Relaxed surfaces of HgS (P3121)

Miller indices refer to the conventional cell with roughly a = 4.1 Å, c = 9.5 Å. A slab's termination, or an adsorbate's site, needn't be the most stable one. Unless it was free, the lattice is the bulk crystal's, which may come from another functional.

A (10-12) slab (15 Hg and 15 S atoms), relaxed in r2SCAN+rVV10:
30
Lattice="4.1609 0 0 0 11.951 0 0 0 26.6401" pbc="T T F"
S 3.344 5.26 6.402
Hg 0.559 7.069 7.073
S 2.05 8.841 7.533
Hg 0.667 10.748 7.77
S 3.249 0.544 7.95
Hg 0.242 3.892 7.972
S 1.22 2.999 9.922
Hg 3.135 0.681 10.317
Hg 2.596 4.87 10.47
S 4.143 6.675 10.488
Hg 2.686 8.552 10.599
S 1.078 10.268 10.952
S 3.131 0.909 12.699
Hg 0.57 2.63 13.093
S 2.024 4.527 13.32
Hg 0.975 10.502 13.32
Hg 0.57 6.423 13.547
S 3.131 8.145 13.941
S 1.078 10.737 15.688
Hg 2.686 0.502 16.042
S 4.143 2.378 16.152
Hg 2.596 4.184 16.17
Hg 3.135 8.372 16.323
S 1.22 6.055 16.718
Hg 0.242 5.161 18.668
S 3.249 8.509 18.69
Hg 0.667 10.256 18.87
S 2.05 0.212 19.108
Hg 0.559 1.984 19.567
S 3.344 3.793 20.238

A (10-10) slab (12 Hg and 12 S atoms), relaxed in r2SCAN+rVV10:
24
Lattice="4.1609 0 0 0 9.5335 0 0 0 28.4986" pbc="T T F"
S 1.064 4.857 6.993
Hg 2.656 3.35 7.879
S 4.071 1.664 8.758
Hg 1.055 6.341 8.804
Hg 2.594 0.088 9.716
S 1.067 7.978 10.504
S 3.144 4.788 10.692
Hg 0.559 3.156 11.424
S 2.035 1.581 12.43
Hg 3.031 6.378 12.451
Hg 0.561 0.009 13.437
S 3.128 7.957 14.221
S 1.048 4.754 14.277
Hg 2.641 3.169 15.061
Hg 0.95 6.333 16.048
S 4.116 1.597 16.069
Hg 2.64 0.021 17.074
S 1.063 7.924 17.807
S 3.147 4.733 17.994
Hg 0.514 3.09 18.783
S 1.991 1.514 19.741
Hg 3.136 6.37 19.694
Hg 0.576 9.362 20.619
S 3.145 7.854 21.506

A (11-20) slab (15 Hg and 15 S atoms), relaxed in r2SCAN+rVV10 with the first 12 atoms held:
30
Lattice="7.2068 0 0 0 9.5335 0 0 0 25.6623" pbc="T T F"
Hg 4.601 0 10.878
Hg 2.606 6.356 10.878
Hg 0 3.178 11.231
S 1.774 1.589 11.358
S 5.433 4.767 11.358
S 3.603 7.945 12.351
Hg 0.998 0 12.959
Hg 6.209 6.356 12.959
Hg 3.603 3.178 13.311
S 5.378 1.589 13.439
S 1.829 4.767 13.439
S 0 7.945 14.431
S 1.757 1.618 7.161
Hg 0 3.178 7.244
S 5.45 4.738 7.161
Hg 0.865 0.103 8.726
Hg 6.342 6.252 8.726
Hg 3.603 3.178 9.103
S 5.34 1.551 9.257
S 1.867 4.805 9.257
S 0 7.945 10.145
Hg 2.683 6.401 14.944
Hg 4.524 9.488 14.944
Hg 0 3.178 15.517
S 1.728 1.578 15.619
S 5.479 4.778 15.619
S 3.603 7.945 16.486
Hg 6.32 6.431 17.09
Hg 0.887 9.458 17.09
S 0 7.945 18.633

A (11-24) slab (21 Hg and 21 S atoms), relaxed in r2SCAN+rVV10 with the first 14 atoms held:
42
Lattice="7.2068 0 0 0 12.6546 0 0 0 24.8141" pbc="T T F"
Hg 0 10.334 10.631
Hg 6.209 1.673 10.888
S 5.378 7.685 11.25
Hg 4.601 5.435 11.41
S 3.603 3.27 11.475
S 5.433 11.447 11.772
Hg 3.603 8.966 12.198
Hg 2.606 0.305 12.455
S 1.774 6.317 12.817
S 0 1.902 13.042
Hg 0.998 4.067 12.978
S 1.829 10.079 13.339
Hg 0 7.598 13.766
Hg 6.209 11.592 14.022
S 2.4 2.567 6.893
Hg 0.305 1.943 7.647
S 3.595 6.186 7.562
Hg 4.449 8.35 7.983
S 5.405 10.484 8.08
Hg 5.532 5.238 8.454
S 5.453 1.462 8.641
Hg 3.658 11.641 9.149
Hg 2.968 2.951 9.168
S 0.208 4.615 9.722
S 1.798 9.062 9.701
Hg 1.079 6.823 9.863
S 1.862 0.129 10.192
Hg 4.519 2.678 14.489
S 5.374 4.877 14.478
S 3.624 0.491 14.608
S 5.265 8.505 14.819
Hg 3.711 6.362 15.381
Hg 2.267 10.295 15.656
S 7.157 11.813 16.224
S 1.113 2.553 16.324
Hg 1.25 4.874 16.544
S 1.814 7.146 16.647
Hg 5.502 10.085 16.742
Hg 6.214 2.324 17.274
Hg 3.622 0.088 17.926
S 3.259 10.391 17.871
S 4.141 2.311 18.34

A (10-13) slab (30 Hg and 30 S atoms), relaxed in r2SCAN+rVV10 with the first 18 atoms held:
60
Lattice="8.3217 0 0 2.0804 14.4135 0 0 0 26.057" pbc="T T F"
Hg 2.656 8.26 11.305
Hg 6.817 8.26 11.305
S 4.129 10.059 11.837
S 8.29 10.059 11.837
Hg 2.656 11.858 12.369
Hg 6.817 11.858 12.369
Hg 0.929 1.501 13.028
Hg 5.089 1.501 13.028
S 3.137 3.924 13.01
S 7.297 3.924 13.01
S 5.217 13.492 13.047
S 9.378 13.492 13.047
Hg 4.737 5.558 13.688
Hg 8.898 5.558 13.688
S 2.049 7.357 14.22
S 6.21 7.357 14.22
Hg 4.737 9.156 14.752
Hg 8.898 9.156 14.752
S 1.875 0.724 7.006
S 7.54 9.33 7.467
S 3.342 9.379 7.476
Hg 3.123 2.638 7.552
Hg 8.485 2.242 7.679
S 7.131 4.047 8.23
S 3.622 4.753 8.338
Hg 4.696 11.018 8.506
Hg 8.835 11.006 8.529
Hg 4.467 7.762 8.74
Hg 8.63 7.716 8.762
S 1.95 12.687 9.349
S 6.169 12.619 9.392
Hg 4.687 14.379 9.971
Hg 8.818 14.402 10.069
S 5.463 6.523 10.487
S 5.174 1.666 10.647
Hg 7.231 3.988 10.6
Hg 3.222 4.235 10.624
S 1.205 6.519 10.58
S 1.111 1.683 10.667
S 1.007 1.339 15.41
S 5.276 1.317 15.39
Hg 9.462 13.18 15.432
S 7.443 10.893 15.48
Hg 5.149 13.428 15.457
S 3.384 10.895 15.566
Hg 2.581 3.004 15.988
Hg 6.76 3.046 16.089
S 4.042 4.713 16.706
S 8.233 4.814 16.666
Hg 2.397 9.652 17.313
Hg 6.54 9.704 17.301
Hg 2.587 6.371 17.531
Hg 6.781 6.44 17.551
S 9.865 12.66 17.718
S 5.05 13.369 17.827
Hg 4.327 0.758 18.379
Hg 7.287 0.361 18.504
S 1.276 8.037 18.579
S 5.447 8.091 18.599
S 6.039 2.275 19.053

A (01-12) slab (15 Hg and 15 S atoms), relaxed in r2SCAN+rVV10:
30
Lattice="4.1609 0 0 0 11.951 0 0 0 27.8791" pbc="T T F"
S 2.993 7.001 7.632
Hg 1.115 1.227 7.978
S 4.094 3.31 8.017
Hg 2.799 9.293 8.137
S 2.959 11.653 8.257
Hg 0.543 6.296 9.141
Hg 2.811 2.877 9.983
S 0.904 9.297 10.623
S 1.989 5.628 10.949
Hg 1.023 11.612 11.166
S 1.221 1.993 11.584
Hg 2.516 8.458 12.179
Hg 0.546 4.977 12.722
S 3.193 11.412 13.516
Hg 3.076 1.811 13.94
S 3.979 7.786 13.94
S 3.193 4.161 14.363
Hg 0.546 10.596 15.157
Hg 2.516 7.115 15.7
S 1.221 1.629 16.295
Hg 1.023 3.961 16.714
S 1.989 9.945 16.93
S 0.904 6.276 17.256
Hg 2.811 0.744 17.896
Hg 0.543 9.277 18.738
S 2.959 3.92 19.622
Hg 2.799 6.28 19.743
S 4.094 0.312 19.862
Hg 1.115 2.395 19.901
S 2.993 8.571 20.247

A (01-11) slab (30 Hg and 30 S atoms), relaxed in r2SCAN+rVV10 with the first 30 atoms held:
60
Lattice="8.3217 0 0 -2.0804 10.1918 0 0 0 30.9934" pbc="T T F"
Hg 2.656 1.627 11.936
Hg 6.817 1.627 11.936
Hg -1.152 8.493 12.126
Hg 3.009 8.493 12.126
Hg 0.576 5.168 12.316
Hg 4.737 5.168 12.316
S 1.056 0.415 13.224
S 5.217 0.415 13.224
S 2.049 4.034 13.811
S 6.21 4.034 13.811
S 1.056 7.654 14.399
S 5.217 7.654 14.399
Hg 0.576 2.901 15.306
Hg 4.737 2.901 15.306
Hg 0.929 9.767 15.497
Hg 5.089 9.767 15.497
Hg 2.656 6.442 15.687
Hg 6.817 6.442 15.687
S 3.137 1.689 16.594
S 7.297 1.689 16.594
S -0.032 5.308 17.182
S 4.129 5.308 17.182
S -1.024 8.928 17.77
S 3.137 8.928 17.77
Hg 2.656 4.175 18.677
Hg 6.817 4.175 18.677
Hg 0.929 0.849 18.867
Hg 5.089 0.849 18.867
Hg 0.576 7.716 19.058
Hg 4.737 7.716 19.058
S 1.632 1.62 6.757
S 5.163 5.079 7.608
S 0.966 5.151 7.589
Hg -0.009 0.501 8.048
Hg 2.985 0.575 8.39
Hg 5.05 7.2 8.609
Hg 0.986 7.117 8.843
Hg 2.584 4.013 8.902
Hg 6.786 4.049 8.99
S 4.83 9.401 9.412
S 1.135 9.124 10.062
S 4.032 2.706 10.302
S -0.095 2.765 10.389
S -1.108 6.35 11.083
S 3.133 6.364 11.052
S 1.052 2.972 19.937
S 5.137 2.994 19.915
S 2.001 6.562 20.582
S 6.106 6.622 20.68
S 7.385 0.299 20.999
S 0.634 9.981 21.568
Hg 0.567 5.341 22.039
Hg 4.651 5.269 22.039
Hg 7.244 2.33 22.187
Hg 2.942 1.992 22.359
Hg 5.079 8.805 22.619
Hg 2.084 8.713 22.907
S 3.054 4.106 23.351
S 7.244 4.327 23.415
S 3.763 7.62 24.18
